Relaxed structures from a DFT study of Os on Mo's site in free-standing monolayer 2H-MoTe2

They can include metastable forms and reference structures, such as a clean host or a free molecule. Learned potentials proposed many of the starting structures, and made any amorphous part.

A slab (Mo35OsTe72, charge +2), relaxed in r2SCAN+rVV10:
108
Lattice="21.2375 0 0 -10.6187 18.3922 0 0 0 20" pbc="T T F"
Te 0.002 2.023 8.244
Te 7.086 2.05 8.2
Te 10.619 2.049 8.198
Te 14.154 2.049 8.2
Te 3.556 2.053 8.19
Te 17.685 2.053 8.189
Te -1.77 5.107 8.197
Te 1.772 5.108 8.197
Te 5.318 5.111 8.202
Te 8.852 5.111 8.201
Te 12.387 5.111 8.2
Te 15.922 5.111 8.201
Te -3.543 8.169 8.205
Te 0.001 8.17 8.206
Te 3.545 8.169 8.205
Te 7.084 8.172 8.198
Te 10.619 8.172 8.201
Te 14.155 8.172 8.198
Te -5.315 11.239 8.206
Te -1.772 11.239 8.203
Te 1.772 11.238 8.203
Te 5.316 11.238 8.205
Te 8.851 11.232 8.2
Te 12.388 11.232 8.2
Te -7.081 14.305 8.198
Te -3.543 14.308 8.205
Te 0 14.308 8.203
Te 3.544 14.307 8.204
Te 7.082 14.305 8.197
Te 10.62 14.287 8.191
Te -8.866 17.38 8.239
Te -5.31 17.373 8.2
Te -1.772 17.378 8.205
Te 1.773 17.377 8.204
Te 5.312 17.373 8.198
Te 8.868 17.38 8.24
Mo 3.538 0.019 10
Mo 7.068 0.01 10
Mo 10.62 0.011 9.999
Mo 14.172 0.009 9.999
Mo 17.7 0.019 9.999
Mo 1.789 3.06 10.001
Mo 5.313 3.066 10.001
Mo 8.852 3.068 10
Mo 12.388 3.067 9.999
Mo 15.927 3.066 9.999
Mo 19.451 3.059 10
Mo 0.001 6.113 10
Mo 3.54 6.116 10
Mo 7.083 6.133 10
Mo 10.62 6.131 9.999
Mo 14.156 6.132 9.999
Mo 17.699 6.116 10
Mo -1.773 9.191 9.999
Mo 1.774 9.191 9.999
Mo 5.32 9.19 9.999
Mo 8.849 9.193 9.999
Mo 12.39 9.193 9.999
Mo 15.919 9.19 9.999
Mo -3.544 12.262 9.999
Mo 0 12.261 9.999
Mo 3.546 12.262 9.999
Mo 7.093 12.269 9.999
Mo 10.62 12.258 9.999
Mo 14.145 12.268 10
Mo -5.323 15.334 10
Mo -1.773 15.333 9.999
Mo 1.774 15.333 9.998
Mo 5.325 15.335 9.998
Mo 8.865 15.317 10
Mo 12.375 15.318 10
Os -10.616 18.389 10
Te 0.001 2.023 11.757
Te 7.087 2.05 11.8
Te 10.62 2.048 11.8
Te 14.153 2.049 11.798
Te 3.556 2.053 11.811
Te 17.684 2.053 11.81
Te -1.77 5.108 11.802
Te 1.772 5.108 11.803
Te 5.318 5.112 11.798
Te 8.853 5.111 11.798
Te 12.387 5.111 11.797
Te 15.921 5.111 11.798
Te -3.543 8.17 11.794
Te 0.001 8.171 11.793
Te 3.545 8.17 11.794
Te 7.084 8.172 11.801
Te 10.62 8.172 11.797
Te 14.155 8.172 11.801
Te -5.315 11.238 11.793
Te -1.771 11.239 11.795
Te 1.772 11.239 11.795
Te 5.316 11.239 11.793
Te 8.851 11.232 11.798
Te 12.387 11.231 11.799
Te -7.081 14.304 11.802
Te -3.542 14.307 11.794
Te 0.001 14.308 11.794
Te 3.544 14.308 11.792
Te 7.082 14.305 11.801
Te 10.619 14.286 11.809
Te -8.866 17.38 11.761
Te -5.31 17.373 11.8
Te -1.771 17.377 11.793
Te 1.773 17.377 11.793
Te 5.311 17.373 11.8
Te 8.868 17.38 11.759

A slab (Mo35OsTe72, charge +2, net moment 2 μB), relaxed in r2SCAN+rVV10:
108
Lattice="21.2375 0 0 -10.6187 18.3922 0 0 0 20" pbc="T T F"
Te 3.545 2.033 8.191
Te 7.081 2.044 8.192
Te 10.612 2.048 8.201
Te 14.142 2.045 8.207
Te 17.659 2.066 8.174
Te -1.781 5.126 8.168
Te 1.755 5.087 8.191
Te 5.304 5.102 8.213
Te 8.844 5.11 8.201
Te 12.378 5.115 8.198
Te 15.919 5.123 8.208
Te -3.545 8.179 8.2
Te 0.003 8.163 8.216
Te 3.542 8.163 8.2
Te 7.076 8.176 8.197
Te 10.615 8.179 8.201
Te 14.152 8.178 8.202
Te -5.303 11.238 8.202
Te -1.764 11.236 8.201
Te 1.776 11.237 8.2
Te 5.32 11.244 8.2
Te 8.853 11.248 8.213
Te 12.389 11.237 8.193
Te -7.066 14.29 8.211
Te -3.53 14.299 8.195
Te 0.006 14.303 8.201
Te 3.552 14.308 8.215
Te 7.091 14.329 8.192
Te 10.631 14.305 8.191
Te -8.797 17.339 8.166
Te -5.291 17.367 8.21
Te -1.766 17.366 8.202
Te 1.763 17.373 8.199
Te 5.288 17.372 8.168
Te -0.04 1.978 8.307
Te 8.884 17.436 8.306
Mo 7.092 0.013 10
Mo 10.614 0.004 9.999
Mo 17.589 0.057 9.999
Mo 5.31 3.04 9.999
Mo 1.803 3.059 9.999
Mo 8.837 3.064 9.999
Mo 12.377 3.076 9.999
Mo 15.912 3.074 9.999
Mo 19.364 3.13 9.999
Mo -3.527 6.137 9.999
Mo -0.016 6.094 9.999
Mo 3.514 6.116 9.999
Mo 7.081 6.138 9.999
Mo 10.611 6.136 9.999
Mo 14.144 6.136 10
Mo -1.777 9.193 10
Mo 1.785 9.193 9.999
Mo 5.31 9.196 9.999
Mo 8.844 9.191 10
Mo 12.384 9.206 10
Mo 15.923 9.199 10
Mo 14.154 12.243 10
Mo -3.531 12.265 10
Mo 0.004 12.26 9.999
Mo 3.55 12.25 9.999
Mo 7.08 12.29 9.999
Mo 10.641 12.274 10
Mo -8.839 15.348 10
Mo -5.293 15.318 10
Mo -1.768 15.318 9.999
Mo 1.769 15.335 9.999
Mo 8.872 15.302 10
Mo 5.333 15.36 9.999
Os -10.427 18.279 10
Mo -7.094 18.372 10
Mo 3.539 18.379 9.999
Te -0.04 1.979 11.692
Te 8.883 17.437 11.693
Te 3.545 2.033 11.808
Te 7.081 2.044 11.807
Te 10.612 2.048 11.797
Te 14.142 2.045 11.791
Te 17.659 2.066 11.824
Te -1.781 5.126 11.83
Te 1.755 5.087 11.808
Te 5.304 5.102 11.785
Te 8.843 5.11 11.798
Te 12.378 5.115 11.801
Te 15.919 5.122 11.791
Te -3.545 8.179 11.8
Te 0.004 8.163 11.783
Te 3.542 8.164 11.798
Te 7.075 8.176 11.802
Te 10.615 8.178 11.798
Te 14.152 8.178 11.798
Te -5.303 11.238 11.798
Te -1.764 11.235 11.798
Te 1.776 11.237 11.798
Te 5.32 11.244 11.798
Te 8.853 11.248 11.786
Te 12.389 11.237 11.808
Te -7.066 14.29 11.79
Te -3.529 14.299 11.804
Te 0.007 14.303 11.798
Te 3.552 14.308 11.783
Te 7.09 14.329 11.807
Te 10.63 14.305 11.809
Te -8.797 17.34 11.834
Te -5.29 17.367 11.79
Te -1.765 17.366 11.797
Te 1.763 17.373 11.799
Te 5.288 17.372 11.83

A slab (Mo35OsTe72), relaxed in r2SCAN+rVV10:
108
Lattice="21.2375 0 0 -10.6187 18.3922 0 0 0 20" pbc="T T F"
Te 8.748 17.312 8.131
Te 7.108 2.04 8.221
Te 10.631 2.043 8.207
Te 14.156 2.038 8.195
Te 17.698 2.019 8.201
Te 3.612 2.085 8.164
Te -1.75 5.067 8.191
Te 1.789 5.126 8.17
Te 5.321 5.136 8.221
Te 8.861 5.116 8.199
Te 12.396 5.11 8.209
Te 15.94 5.093 8.219
Te -3.541 8.158 8.21
Te -0.001 8.152 8.226
Te 3.542 8.186 8.195
Te 7.085 8.185 8.207
Te 10.624 8.18 8.208
Te 14.16 8.175 8.199
Te -5.323 11.246 8.21
Te -1.781 11.233 8.2
Te 1.757 11.234 8.206
Te 5.296 11.235 8.206
Te 8.843 11.24 8.195
Te 12.381 11.257 8.219
Te -7.104 14.342 8.191
Te -3.559 14.314 8.226
Te -0.011 14.296 8.206
Te 3.517 14.292 8.197
Te 7.049 14.281 8.214
Te 10.598 14.317 8.201
Te -5.285 17.378 8.17
Te -1.759 17.366 8.195
Te 1.759 17.361 8.206
Te 5.274 17.356 8.213
Te 0.078 1.942 8.352
Te -8.898 17.489 8.353
Mo 14.138 0.006 10.001
Mo 3.693 0.108 10
Mo 15.924 3.029 10
Mo 19.444 3.049 10
Mo 1.94 3.145 10
Mo 5.335 3.08 10
Mo 8.876 3.079 10
Mo 12.405 3.061 10
Mo -3.507 6.104 10
Mo 0.011 6.076 10
Mo 7.105 6.147 10
Mo 10.624 6.134 10
Mo 14.165 6.136 10
Mo 3.52 6.164 10
Mo -1.781 9.195 10
Mo 1.781 9.195 10
Mo 5.304 9.198 10
Mo 8.854 9.212 10
Mo 12.397 9.199 10
Mo 15.919 9.19 10
Mo 7.074 12.24 10.001
Mo -7.085 12.303 10
Mo -3.546 12.252 10
Mo -0.016 12.252 10
Mo 3.526 12.261 10.001
Mo 10.586 12.277 10
Mo -1.765 15.337 10
Mo 1.763 15.314 10.001
Mo 5.275 15.307 10.001
Mo 12.363 15.313 10
Mo -5.351 15.363 10
Mo 8.811 15.352 10.001
Os 10.311 18.215 10
Mo 7.081 18.346 10
Mo -3.52 18.358 10
Mo -0.001 18.386 10
Te 0.078 1.941 11.648
Te -8.899 17.489 11.647
Te 7.108 2.04 11.779
Te 10.63 2.043 11.794
Te 14.156 2.038 11.806
Te 17.698 2.02 11.799
Te 3.612 2.085 11.836
Te -1.75 5.067 11.809
Te 1.789 5.126 11.83
Te 5.321 5.135 11.779
Te 8.86 5.115 11.801
Te 12.396 5.11 11.792
Te 15.94 5.093 11.781
Te -3.541 8.158 11.789
Te -0.002 8.152 11.774
Te 3.541 8.186 11.805
Te 7.085 8.184 11.793
Te 10.624 8.18 11.792
Te 14.16 8.175 11.801
Te -5.323 11.246 11.79
Te -1.782 11.233 11.8
Te 1.756 11.234 11.795
Te 5.296 11.235 11.796
Te 8.843 11.24 11.806
Te 12.381 11.257 11.781
Te -7.104 14.343 11.809
Te -3.559 14.314 11.774
Te -0.012 14.296 11.795
Te 3.517 14.292 11.805
Te 7.05 14.281 11.788
Te 10.598 14.317 11.8
Te -5.285 17.378 11.83
Te -1.759 17.366 11.805
Te 1.759 17.361 11.795
Te 5.274 17.357 11.788
Te 8.749 17.313 11.869

A slab (Mo35OsTe72, net moment 2 μB), relaxed in r2SCAN+rVV10:
108
Lattice="21.2375 0 0 -10.6187 18.3922 0 0 0 20" pbc="T T F"
Te -1.765 5.159 8.146
Te 7.085 2.045 8.214
Te 10.625 2.047 8.204
Te 14.166 2.045 8.201
Te 17.712 2.027 8.23
Te 3.553 2.053 8.179
Te 1.762 5.12 8.183
Te 5.305 5.115 8.215
Te 8.852 5.109 8.202
Te 12.398 5.108 8.211
Te 15.946 5.112 8.216
Te -3.543 8.19 8.207
Te 0.002 8.18 8.221
Te 3.539 8.177 8.2
Te 7.081 8.172 8.207
Te 10.622 8.17 8.207
Te 14.161 8.175 8.2
Te -5.309 11.246 8.204
Te -1.77 11.248 8.199
Te 1.766 11.243 8.205
Te 5.304 11.232 8.207
Te 8.848 11.23 8.199
Te 12.392 11.239 8.216
Te -7.072 14.308 8.189
Te -3.541 14.311 8.216
Te -0.003 14.306 8.204
Te 3.528 14.296 8.2
Te 7.067 14.288 8.218
Te 10.623 14.29 8.2
Te 8.788 17.319 8.173
Te -5.287 17.367 8.183
Te -1.762 17.374 8.2
Te 1.767 17.371 8.211
Te 5.282 17.352 8.195
Te -8.86 17.397 8.287
Te -0.017 1.95 8.355
Mo 3.632 0.043 10
Mo 10.616 0.005 10
Mo 14.162 0.003 10.001
Mo 1.853 3.118 10
Mo 5.305 3.064 10
Mo 8.859 3.07 10
Mo 12.397 3.059 10.001
Mo 15.923 3.061 10
Mo -1.812 3.216 10
Mo -3.507 6.147 10
Mo -0.01 6.114 10
Mo 3.518 6.142 10
Mo 7.086 6.131 10
Mo 10.619 6.127 10.001
Mo 14.169 6.14 10.001
Mo -1.777 9.216 10
Mo 1.783 9.205 10
Mo 5.306 9.19 10
Mo 8.852 9.196 10.001
Mo 12.395 9.188 10.001
Mo 15.919 9.205 10
Mo 7.081 12.24 10.001
Mo -7.069 12.279 10
Mo -3.537 12.259 10
Mo -0.006 12.264 10
Mo 3.535 12.262 10.001
Mo 10.606 12.257 10.001
Mo -5.324 15.341 10
Mo -1.763 15.338 10
Mo 1.768 15.32 10.001
Mo 5.283 15.321 10.001
Mo 8.854 15.317 10
Mo 12.402 15.284 10
Os 10.482 18.188 9.999
Mo 7.058 18.319 10
Mo -3.533 18.379 10
Te -0.017 1.949 11.644
Te -8.861 17.398 11.713
Te 7.085 2.045 11.787
Te 10.625 2.047 11.797
Te 14.166 2.045 11.8
Te 17.713 2.027 11.77
Te 3.553 2.053 11.821
Te 1.762 5.12 11.817
Te 5.305 5.115 11.786
Te 8.852 5.108 11.798
Te 12.398 5.108 11.79
Te 15.946 5.112 11.785
Te -3.543 8.19 11.793
Te 0.002 8.18 11.779
Te 3.539 8.176 11.801
Te 7.081 8.172 11.794
Te 10.622 8.17 11.794
Te 14.162 8.174 11.801
Te -5.309 11.246 11.796
Te -1.771 11.247 11.802
Te 1.766 11.243 11.796
Te 5.304 11.232 11.794
Te 8.848 11.23 11.802
Te 12.392 11.239 11.785
Te -7.072 14.308 11.811
Te -3.541 14.311 11.784
Te -0.003 14.306 11.797
Te 3.528 14.296 11.802
Te 7.067 14.288 11.783
Te 10.624 14.291 11.801
Te 8.789 17.32 11.826
Te -5.287 17.367 11.817
Te -1.763 17.374 11.8
Te 1.767 17.371 11.79
Te 5.282 17.352 11.806
Te -1.764 5.158 11.854

A slab (Mo35OsTe72, charge +1, net moment 1 μB), relaxed in r2SCAN+rVV10:
108
Lattice="21.2375 0 0 -10.6187 18.3922 0 0 0 20" pbc="T T F"
Te 7.096 2.047 8.21
Te 10.625 2.047 8.203
Te 14.153 2.044 8.197
Te 17.689 2.035 8.196
Te 3.579 2.066 8.175
Te -1.759 5.087 8.194
Te 1.781 5.128 8.175
Te 5.321 5.122 8.21
Te 8.857 5.114 8.201
Te 12.392 5.111 8.205
Te 15.931 5.102 8.212
Te -3.543 8.164 8.207
Te -0.002 8.163 8.217
Te 3.544 8.178 8.201
Te 7.085 8.178 8.204
Te 10.622 8.176 8.205
Te 14.157 8.174 8.199
Te -5.319 11.242 8.207
Te -1.777 11.236 8.201
Te 1.764 11.236 8.206
Te 5.304 11.236 8.206
Te 8.846 11.235 8.197
Te 12.384 11.246 8.212
Te -7.092 14.325 8.194
Te -3.551 14.309 8.217
Te -0.006 14.301 8.205
Te 3.528 14.298 8.201
Te 7.063 14.29 8.209
Te 10.607 14.301 8.196
Te 8.792 17.338 8.174
Te -5.288 17.371 8.175
Te -1.764 17.372 8.201
Te 1.764 17.368 8.206
Te 5.288 17.364 8.209
Te 0.041 1.979 8.305
Te -8.884 17.437 8.306
Mo 10.618 0.004 10
Mo 14.15 0.009 10.001
Mo 3.643 0.058 10
Mo 15.923 3.046 10
Mo 1.872 3.126 10
Mo 5.322 3.073 10
Mo 8.863 3.074 10
Mo 12.395 3.066 10
Mo 19.441 3.056 10
Mo -3.52 6.113 10
Mo 0.01 6.096 10
Mo 3.533 6.138 10
Mo 7.093 6.139 10
Mo 10.622 6.133 10
Mo 14.16 6.135 10
Mo -1.779 9.194 10
Mo 1.777 9.193 10
Mo 5.312 9.194 10.001
Mo 8.853 9.202 10.001
Mo 12.393 9.195 10
Mo 15.919 9.191 10
Mo 7.082 12.249 10.001
Mo -7.085 12.287 10
Mo -3.546 12.255 10
Mo -0.009 12.256 10
Mo 3.535 12.261 10.001
Mo 10.599 12.267 10
Mo -1.769 15.335 10
Mo 1.767 15.322 10.001
Mo 5.294 15.318 10.001
Mo 8.835 15.34 10
Mo 12.367 15.307 10
Mo -5.335 15.353 10
Os 10.429 18.283 9.999
Mo -3.537 18.382 10
Mo 7.083 18.373 10
Te 0.041 1.979 11.694
Te -8.884 17.437 11.693
Te 7.096 2.046 11.79
Te 10.625 2.047 11.798
Te 14.153 2.044 11.804
Te 17.689 2.035 11.804
Te 3.579 2.066 11.824
Te -1.759 5.087 11.805
Te 1.781 5.127 11.824
Te 5.32 5.122 11.79
Te 8.857 5.114 11.8
Te 12.392 5.111 11.795
Te 15.932 5.103 11.788
Te -3.543 8.164 11.792
Te -0.002 8.162 11.783
Te 3.544 8.178 11.799
Te 7.085 8.178 11.798
Te 10.623 8.176 11.796
Te 14.158 8.174 11.801
Te -5.319 11.242 11.793
Te -1.777 11.235 11.799
Te 1.763 11.236 11.796
Te 5.304 11.235 11.796
Te 8.847 11.235 11.804
Te 12.385 11.246 11.788
Te -7.092 14.326 11.805
Te -3.551 14.309 11.783
Te -0.007 14.301 11.796
Te 3.528 14.298 11.801
Te 7.064 14.29 11.792
Te 10.607 14.302 11.804
Te 8.793 17.338 11.826
Te -5.288 17.371 11.824
Te -1.765 17.372 11.799
Te 1.763 17.368 11.796
Te 5.288 17.364 11.793

A slab (Mo35OsTe72, charge +2), relaxed in HSE06:
108
Lattice="21.0747 0 0 -10.5374 18.2512 0 0 0 20" pbc="T T F"
Te 0 2.008 8.246
Te 3.526 2.036 8.197
Te 7.03 2.032 8.207
Te 10.538 2.032 8.205
Te 14.046 2.032 8.207
Te 17.55 2.036 8.197
Te -1.757 5.068 8.205
Te 1.757 5.068 8.204
Te 5.275 5.071 8.208
Te 8.784 5.07 8.207
Te 12.292 5.07 8.207
Te 15.801 5.071 8.209
Te -3.516 8.107 8.212
Te 0 8.107 8.213
Te 3.517 8.107 8.21
Te 7.029 8.109 8.204
Te 10.538 8.109 8.207
Te 14.047 8.109 8.205
Te 8.784 11.147 8.206
Te 12.293 11.146 8.207
Te -5.274 11.152 8.212
Te -1.758 11.152 8.21
Te 1.759 11.152 8.209
Te 5.275 11.152 8.21
Te -7.027 14.194 8.205
Te -3.516 14.197 8.213
Te 0 14.198 8.21
Te 3.517 14.197 8.211
Te 7.028 14.195 8.203
Te 10.539 14.179 8.197
Te -8.799 17.248 8.242
Te -5.271 17.24 8.208
Te -1.758 17.243 8.211
Te 1.759 17.243 8.211
Te 5.272 17.24 8.206
Te 8.801 17.247 8.241
Mo 3.504 0.015 10.001
Mo 7.014 0.007 9.999
Mo 10.538 0.009 9.999
Mo 14.063 0.007 9.998
Mo 17.57 0.014 10
Mo 1.769 3.033 10
Mo 5.269 3.041 9.999
Mo 8.783 3.043 9.998
Mo 12.293 3.043 9.998
Mo 15.806 3.04 10
Mo 19.307 3.033 10.001
Mo 0 6.066 9.999
Mo 3.511 6.07 9.998
Mo 7.028 6.084 9.998
Mo 10.538 6.083 9.998
Mo 14.048 6.084 9.999
Mo 17.565 6.07 10
Mo -1.759 9.121 9.999
Mo 1.76 9.121 9.998
Mo 5.278 9.12 9.998
Mo 8.782 9.123 9.998
Mo 12.294 9.123 9.998
Mo 15.798 9.12 9.999
Mo -3.518 12.168 9.999
Mo 0.001 12.167 9.998
Mo 3.519 12.167 9.998
Mo 7.038 12.175 9.997
Mo 10.538 12.166 9.998
Mo 14.038 12.174 9.999
Mo -5.284 15.216 10
Mo -1.76 15.215 9.999
Mo 1.76 15.215 9.998
Mo 5.284 15.217 9.997
Mo 8.796 15.206 9.998
Mo 12.28 15.207 10
Os -10.537 18.249 10.001
Te 0.001 2.008 11.755
Te 3.527 2.037 11.803
Te 7.03 2.032 11.79
Te 10.538 2.032 11.792
Te 14.045 2.032 11.79
Te 17.549 2.035 11.803
Te -1.757 5.069 11.795
Te 1.758 5.07 11.794
Te 5.276 5.072 11.789
Te 8.784 5.071 11.789
Te 12.292 5.071 11.79
Te 15.8 5.071 11.79
Te -3.516 8.107 11.787
Te 0.001 8.108 11.785
Te 3.518 8.108 11.786
Te 7.029 8.109 11.791
Te 10.538 8.109 11.789
Te 14.046 8.109 11.793
Te 8.783 11.146 11.789
Te 12.292 11.146 11.79
Te -5.274 11.151 11.786
Te -1.758 11.152 11.788
Te 1.759 11.152 11.787
Te 5.276 11.152 11.785
Te -7.027 14.194 11.794
Te -3.515 14.197 11.786
Te 0.001 14.198 11.787
Te 3.517 14.197 11.784
Te 7.028 14.194 11.792
Te 10.537 14.178 11.8
Te -8.799 17.246 11.761
Te -5.27 17.239 11.792
Te -1.757 17.243 11.786
Te 1.759 17.243 11.786
Te 5.271 17.239 11.791
Te 8.798 17.244 11.758

A slab (Mo35OsTe72, net moment 2 μB), relaxed in HSE06:
108
Lattice="21.0747 0 0 -10.5374 18.2512 0 0 0 20" pbc="T T F"
Te -1.749 5.134 8.14
Te 3.524 2.036 8.186
Te 7.032 2.027 8.222
Te 10.545 2.029 8.211
Te 14.061 2.026 8.203
Te 1.747 5.083 8.19
Te 5.264 5.075 8.223
Te 8.786 5.067 8.208
Te 12.307 5.065 8.221
Te 15.829 5.069 8.225
Te -3.517 8.131 8.216
Te 0.003 8.121 8.229
Te 3.511 8.114 8.205
Te 7.027 8.106 8.215
Te 10.542 8.104 8.214
Te 14.054 8.11 8.205
Te 5.261 11.141 8.213
Te 8.78 11.138 8.204
Te 12.297 11.15 8.225
Te -5.27 11.16 8.211
Te -1.759 11.163 8.204
Te 1.751 11.158 8.213
Te -7.022 14.198 8.196
Te -3.517 14.202 8.225
Te -0.005 14.196 8.211
Te 3.497 14.182 8.203
Te 7.009 14.17 8.23
Te 10.541 14.174 8.206
Te -5.248 17.234 8.189
Te -1.749 17.24 8.206
Te 1.755 17.236 8.222
Te 5.238 17.211 8.199
Te 8.715 17.17 8.166
Te 17.587 2.001 8.253
Te -8.8 17.265 8.297
Te -0.021 1.93 8.368
Mo 3.601 0.042 10
Mo 10.532 0.004 10
Mo 14.059 0.004 10
Mo 5.264 3.038 10
Mo 8.794 3.046 10
Mo 12.307 3.027 10
Mo 15.795 3.033 10
Mo 1.839 3.096 10
Mo -1.788 3.227 10
Mo -3.475 6.102 10
Mo -0.011 6.072 10
Mo 3.491 6.098 10
Mo 7.034 6.08 10
Mo 10.538 6.077 10
Mo 14.066 6.093 10
Mo 1.772 9.135 10
Mo 5.263 9.115 10
Mo 8.786 9.123 10
Mo 12.302 9.112 10
Mo 15.793 9.136 10
Mo -1.763 9.15 10
Mo 7.025 12.135 10
Mo -7.014 12.186 10
Mo -3.511 12.164 10
Mo -0.01 12.171 10
Mo 3.507 12.168 10
Mo 10.52 12.158 10
Mo -5.289 15.225 10
Mo -1.75 15.222 10
Mo 1.754 15.197 10
Mo 5.232 15.199 10
Mo 8.787 15.197 10
Mo 12.303 15.164 10
Os 10.373 18.029 10
Mo 7.014 18.141 10
Mo -3.504 18.235 10
Te -0.021 1.93 11.632
Te 17.587 2.001 11.747
Te -8.8 17.265 11.703
Te 3.524 2.036 11.814
Te 7.032 2.027 11.778
Te 10.545 2.029 11.79
Te 14.061 2.026 11.798
Te 1.747 5.083 11.81
Te 5.264 5.075 11.778
Te 8.786 5.067 11.792
Te 12.307 5.065 11.779
Te 15.829 5.069 11.776
Te -3.517 8.131 11.784
Te 0.002 8.121 11.772
Te 3.511 8.113 11.796
Te 7.027 8.106 11.785
Te 10.542 8.104 11.787
Te 14.054 8.11 11.796
Te 5.261 11.141 11.787
Te 8.78 11.138 11.796
Te 12.297 11.15 11.775
Te -5.27 11.16 11.79
Te -1.759 11.163 11.797
Te 1.751 11.158 11.788
Te -7.022 14.198 11.804
Te -3.517 14.202 11.775
Te -0.005 14.196 11.79
Te 3.497 14.182 11.798
Te 7.009 14.17 11.77
Te 10.541 14.174 11.794
Te -5.248 17.234 11.811
Te -1.749 17.24 11.795
Te 1.755 17.236 11.779
Te 5.238 17.212 11.801
Te 8.715 17.17 11.834
Te -1.749 5.134 11.86

A slab (Mo35OsTe72), relaxed in HSE06:
108
Lattice="21.0747 0 0 -10.5374 18.2512 0 0 0 20" pbc="T T F"
Te -1.749 5.137 8.138
Te 3.522 2.034 8.186
Te 7.031 2.027 8.221
Te 10.545 2.028 8.209
Te 14.061 2.024 8.201
Te 1.745 5.083 8.189
Te 5.263 5.074 8.221
Te 8.786 5.066 8.207
Te 12.307 5.064 8.22
Te 15.83 5.068 8.224
Te -3.518 8.131 8.216
Te 0.002 8.122 8.228
Te 3.511 8.112 8.204
Te 7.027 8.105 8.214
Te 10.542 8.103 8.212
Te 14.054 8.108 8.204
Te 5.26 11.14 8.211
Te 8.779 11.137 8.202
Te 12.297 11.148 8.224
Te -5.271 11.16 8.21
Te -1.76 11.163 8.203
Te 1.75 11.157 8.21
Te -7.025 14.199 8.197
Te -3.519 14.202 8.225
Te -0.006 14.195 8.209
Te 3.496 14.181 8.201
Te 7.008 14.169 8.228
Te 10.541 14.171 8.203
Te -5.248 17.233 8.188
Te -1.75 17.239 8.204
Te 1.754 17.235 8.22
Te 5.237 17.21 8.195
Te 8.72 17.17 8.168
Te 17.588 1.998 8.254
Te -8.801 17.265 8.294
Te -0.023 1.927 8.372
Mo 3.602 0.039 10
Mo 10.531 0.004 9.998
Mo 14.058 0.002 9.998
Mo 5.263 3.039 9.999
Mo 8.794 3.045 9.999
Mo 12.306 3.025 9.999
Mo 15.795 3.031 9.999
Mo 1.838 3.098 10.001
Mo -1.79 3.232 10
Mo -3.475 6.102 10
Mo -0.01 6.073 10
Mo 3.491 6.096 9.999
Mo 7.033 6.079 9.999
Mo 10.538 6.076 9.999
Mo 14.067 6.092 9.999
Mo 1.771 9.136 9.999
Mo 5.263 9.114 9.998
Mo 8.786 9.122 9.998
Mo 12.302 9.11 9.999
Mo 15.791 9.137 9.999
Mo -1.764 9.151 9.999
Mo 7.024 12.133 9.998
Mo -7.015 12.186 9.999
Mo -3.513 12.164 9.999
Mo -0.01 12.17 9.999
Mo 3.506 12.167 9.998
Mo 10.52 12.157 9.999
Mo -5.29 15.226 10
Mo -1.751 15.221 9.999
Mo 1.753 15.195 9.998
Mo 5.231 15.199 9.997
Mo 8.789 15.193 9.998
Mo 12.297 15.165 10
Os 10.378 18.025 10.003
Mo 7.012 18.135 9.998
Mo -3.505 18.234 9.999
Te -0.022 1.93 11.632
Te 17.588 1.997 11.745
Te -8.798 17.265 11.708
Te 3.523 2.035 11.814
Te 7.032 2.027 11.777
Te 10.545 2.028 11.788
Te 14.06 2.024 11.796
Te 1.746 5.085 11.811
Te 5.263 5.074 11.777
Te 8.786 5.066 11.791
Te 12.307 5.064 11.778
Te 15.829 5.067 11.775
Te -3.518 8.132 11.783
Te 0.002 8.123 11.771
Te 3.511 8.113 11.793
Te 7.027 8.105 11.783
Te 10.542 8.102 11.785
Te 14.054 8.108 11.795
Te 5.26 11.14 11.785
Te 8.779 11.137 11.794
Te 12.296 11.148 11.774
Te -5.271 11.161 11.789
Te -1.76 11.164 11.795
Te 1.75 11.157 11.787
Te -7.025 14.199 11.803
Te -3.518 14.202 11.774
Te -0.005 14.195 11.788
Te 3.497 14.181 11.795
Te 7.008 14.169 11.767
Te 10.54 14.171 11.794
Te -5.247 17.233 11.812
Te -1.749 17.239 11.793
Te 1.754 17.235 11.776
Te 5.236 17.21 11.801
Te 8.717 17.168 11.83
Te -1.749 5.138 11.862
